Relaxed structures: Fm-3m CaF2(110) on P213 RuSi(110)

3 cells of CaF2(110) on 2 of RuSi(110), with [1-1-2] along [1-10]; the film is strained by +0.0% and +0.0% in the plane and +0.0% along its normal. The learned potential PET-MAD placed the film on the substrate, for up to three pairs of terminations. DFT then relaxed up to 6 Å on each side of the interface, with the rest of the substrate held and the rest of the film rigid, and the same atoms of each slab alone.

The interface (30 Ca, 60 F, 56 Ru and 56 Si atoms), relaxed in r2SCAN+rVV10:
202
Lattice="0 6.6485 0 -9.4023 0 0 0 0 56" pbc="T T F"
Si -6.559 3.233 7.113
Si -1.858 3.233 7.113
Ru -8.878 2.634 7.635
Ru -4.176 2.634 7.635
Si -7.508 0.644 7.784
Si -2.806 0.644 7.784
Ru -5.184 0.105 8.382
Ru -0.482 0.105 8.382
Ru -7.497 4.997 8.507
Ru -2.796 4.997 8.507
Si -5.087 4.452 9.049
Si -0.386 4.452 9.049
Ru -6.482 2.418 9.323
Ru -1.78 2.418 9.323
Si -8.963 1.733 9.85
Si -4.262 1.733 9.85
Si -6.613 6.608 10.299
Si -1.912 6.608 10.299
Si -7.447 3.952 10.891
Si -2.746 3.952 10.891
Ru -8.857 5.855 10.894
Ru -4.156 5.855 10.894
Ru -5.256 3.335 11.706
Ru -0.555 3.335 11.706
Ru -7.604 1.663 11.781
Ru -2.903 1.663 11.781
Si -5.114 1.078 12.553
Si -0.413 1.078 12.553
Ru -6.487 5.785 12.553
Ru -1.786 5.785 12.553
Si -8.99 4.986 13.137
Si -4.288 4.986 13.137
Si -6.639 3.324 13.632
Si -1.938 3.324 13.632
Si -7.465 0.584 14.216
Si -2.763 0.584 14.216
Ru -8.838 2.525 14.216
Ru -4.136 2.525 14.216
Ru -5.266 0 15.014
Ru -0.565 0 15.014
Ru -7.616 4.986 15.079
Ru -2.915 4.986 15.079
Ru -6.487 2.461 15.878
Ru -1.786 2.461 15.878
Si -5.114 4.403 15.878
Si -0.413 4.403 15.878
Si -8.99 1.662 16.461
Si -4.288 1.662 16.461
Si -6.639 0 16.956
Si -1.938 0 16.956
Si -7.465 3.908 17.54
Si -2.763 3.908 17.54
Ru -8.838 5.85 17.54
Ru -4.136 5.85 17.54
Ru -5.266 3.324 18.338
Ru -0.565 3.324 18.338
Ru -7.616 1.662 18.403
Ru -2.915 1.662 18.403
Si -5.114 1.078 19.202
Si -0.413 1.078 19.202
Ru -6.487 5.785 19.202
Ru -1.786 5.785 19.202
Si -8.99 4.986 19.786
Si -4.288 4.986 19.786
Si -6.639 3.324 20.28
Si -1.938 3.324 20.28
Si -7.465 0.584 20.864
Si -2.763 0.584 20.864
Ru -8.838 2.525 20.864
Ru -4.136 2.525 20.864
Ru -5.266 0 21.663
Ru -0.565 0 21.663
Ru -7.616 4.986 21.727
Ru -2.915 4.986 21.727
Ru -6.487 2.461 22.526
Ru -1.786 2.461 22.526
Si -5.114 4.403 22.526
Si -0.413 4.403 22.526
Si -8.99 1.662 23.11
Si -4.288 1.662 23.11
Si -6.639 0 23.604
Si -1.938 0 23.604
Si -7.465 3.908 24.188
Si -2.763 3.908 24.188
Ru -8.838 5.85 24.188
Ru -4.136 5.85 24.188
Ru -7.601 1.654 25.013
Ru -2.899 1.653 25.039
Ru -5.241 3.303 24.991
Ru -0.561 3.324 24.953
Si -0.392 1.025 25.82
Ru -6.499 5.763 25.823
Ru -1.799 5.776 25.836
Si -5.069 1.015 25.884
Si -8.968 4.99 26.45
Si -4.263 4.979 26.463
Si -6.608 3.272 26.893
Si -1.895 3.258 26.902
Ru -8.81 2.512 27.386
Ru -4.077 2.462 27.535
Si -7.427 0.532 27.635
Si -2.721 0.509 27.743
Ru -5.17 6.532 28.226
Ru -0.438 6.631 28.2
Ru -7.542 4.889 28.342
Ru -2.825 4.862 28.357
Si -0.408 4.418 29.034
Ru -6.538 2.376 29.109
Ru -1.612 2.464 29.091
Si -5.134 4.304 29.066
Si -8.807 1.64 29.6
Si -4.484 1.522 29.688
F -3.585 1.283 31.084
Ca -3.228 5.642 32.13
Ca -6.655 1.419 32.2
F -2.521 3.499 32.22
F -8.879 1.405 32.261
F -7.302 3.595 32.301
Ca -0.189 3.584 32.296
F -0.998 5.683 32.257
F -5.414 6.16 32.343
F -2.644 0.317 33.934
F -5.511 2.378 33.924
Ca -0.214 0.238 34.047
Ca -6.393 4.756 33.993
F -7.278 0.271 34.097
Ca -3.236 2.524 34.137
F -4.048 4.668 34.092
F -0.946 2.471 34.177
F -8.781 4.711 34.157
F -7.125 3.582 35.934
F -8.751 1.383 36.011
Ca -6.408 1.375 35.965
F -4.05 1.393 36.003
F -2.485 3.62 36.017
Ca -0.114 3.596 36.015
F -5.625 5.827 35.972
Ca -3.298 5.826 35.982
F -0.981 5.841 35.975
F -7.19 0.278 37.898
F -2.489 0.278 37.898
Ca -0.138 0.278 37.898
F -5.623 2.494 37.898
Ca -3.272 2.494 37.898
F -0.922 2.494 37.898
F -8.757 4.71 37.898
Ca -6.407 4.71 37.898
F -4.056 4.71 37.898
F -8.757 1.386 39.816
Ca -6.407 1.386 39.816
F -4.056 1.386 39.816
F -7.19 3.602 39.816
F -2.489 3.602 39.816
Ca -0.138 3.602 39.816
F -5.623 5.818 39.816
Ca -3.272 5.818 39.816
F -0.922 5.818 39.816
F -7.19 0.278 41.735
F -2.489 0.278 41.735
Ca -0.138 0.278 41.735
F -5.623 2.494 41.735
Ca -3.272 2.494 41.735
F -0.922 2.494 41.735
F -8.757 4.71 41.735
Ca -6.407 4.71 41.735
F -4.056 4.71 41.735
F -8.757 1.386 43.654
Ca -6.407 1.386 43.654
F -4.056 1.386 43.654
F -7.19 3.602 43.654
F -2.489 3.602 43.654
Ca -0.138 3.602 43.654
F -5.623 5.818 43.654
Ca -3.272 5.818 43.654
F -0.922 5.818 43.654
Ca -0.138 0.277 45.547
Ca -3.272 2.494 45.547
Ca -6.406 4.71 45.547
F -7.187 0.28 45.583
F -2.488 0.277 45.583
F -5.622 2.493 45.583
F -0.919 2.496 45.583
F -8.756 4.709 45.583
F -4.053 4.712 45.583
F -8.75 1.39 47.465
F -4.059 1.378 47.466
F -7.193 3.594 47.466
F -2.482 3.607 47.465
F -5.616 5.823 47.465
F -0.925 5.81 47.466
Ca -6.405 1.383 47.571
Ca -0.137 3.599 47.571
Ca -3.271 5.816 47.571
Ca -0.136 0.275 49.241
Ca -3.271 2.491 49.241
Ca -6.405 4.707 49.241
F -7.229 0.219 49.42
F -2.446 0.333 49.428
F -0.961 2.435 49.42
F -5.58 2.549 49.428
F -4.095 4.651 49.42
F -8.714 4.765 49.428

The strained slab of Fm-3m CaF2(110) alone (30 Ca and 60 F atoms), relaxed in r2SCAN+rVV10:
90
Lattice="0 6.6485 0 -9.4023 0 0 0 0 30.72" pbc="T T F"
F -3.844 0.733 6.731
F -8.471 0.838 6.729
F -6.978 2.95 6.731
F -2.203 3.054 6.729
F -0.71 5.166 6.731
F -5.337 5.271 6.729
Ca -6.158 0.786 6.895
Ca -9.292 3.002 6.895
Ca -3.024 5.218 6.895
Ca -3.024 1.894 8.576
Ca -6.158 4.11 8.576
Ca -9.292 6.326 8.576
F -5.37 1.9 8.677
F -0.677 1.888 8.677
F -8.504 4.117 8.677
F -3.811 4.104 8.677
F -6.945 6.321 8.677
F -2.236 6.333 8.677
F -8.511 0.785 10.558
Ca -6.159 0.786 10.593
F -3.807 0.789 10.559
Ca -9.293 3.003 10.593
F -6.941 3.005 10.559
F -2.242 3.001 10.558
F -5.376 5.217 10.558
Ca -3.025 5.219 10.593
F -0.673 5.221 10.559
F -5.376 1.895 12.482
Ca -3.025 1.895 12.482
F -0.675 1.895 12.482
F -8.51 4.111 12.482
Ca -6.16 4.111 12.482
F -3.809 4.111 12.482
Ca -9.294 6.327 12.482
F -6.943 6.327 12.482
F -2.242 6.327 12.482
F -8.51 0.787 14.4
Ca -6.16 0.787 14.4
F -3.809 0.787 14.4
Ca -9.294 3.003 14.4
F -6.943 3.003 14.4
F -2.242 3.003 14.4
F -5.376 5.219 14.4
Ca -3.025 5.219 14.4
F -0.675 5.219 14.4
F -5.376 1.895 16.319
Ca -3.025 1.895 16.319
F -0.675 1.895 16.319
F -8.51 4.111 16.319
Ca -6.16 4.111 16.319
F -3.809 4.111 16.319
Ca -9.294 6.327 16.319
F -6.943 6.327 16.319
F -2.242 6.327 16.319
F -8.51 0.787 18.238
Ca -6.16 0.787 18.238
F -3.809 0.787 18.238
Ca -9.294 3.003 18.238
F -6.943 3.003 18.238
F -2.242 3.003 18.238
F -5.376 5.219 18.238
Ca -3.025 5.219 18.238
F -0.675 5.219 18.238
Ca -3.025 1.895 20.132
Ca -6.159 4.111 20.132
Ca -9.293 6.327 20.132
F -5.375 1.894 20.167
F -0.672 1.897 20.166
F -8.509 4.11 20.167
F -3.806 4.113 20.166
F -6.941 6.329 20.166
F -2.241 6.326 20.167
F -8.503 0.791 22.049
F -2.235 3.008 22.049
F -5.369 5.224 22.049
F -3.812 0.779 22.05
F -6.946 2.995 22.05
F -0.678 5.211 22.05
Ca -6.159 0.784 22.155
Ca -9.293 3.001 22.155
Ca -3.024 5.217 22.155
Ca -3.024 1.892 23.825
Ca -6.158 4.109 23.825
Ca -9.292 6.325 23.825
F -0.714 1.836 24.004
F -5.333 1.95 24.012
F -3.848 4.052 24.004
F -8.467 4.166 24.012
F -6.982 6.268 24.004
F -2.199 6.383 24.012
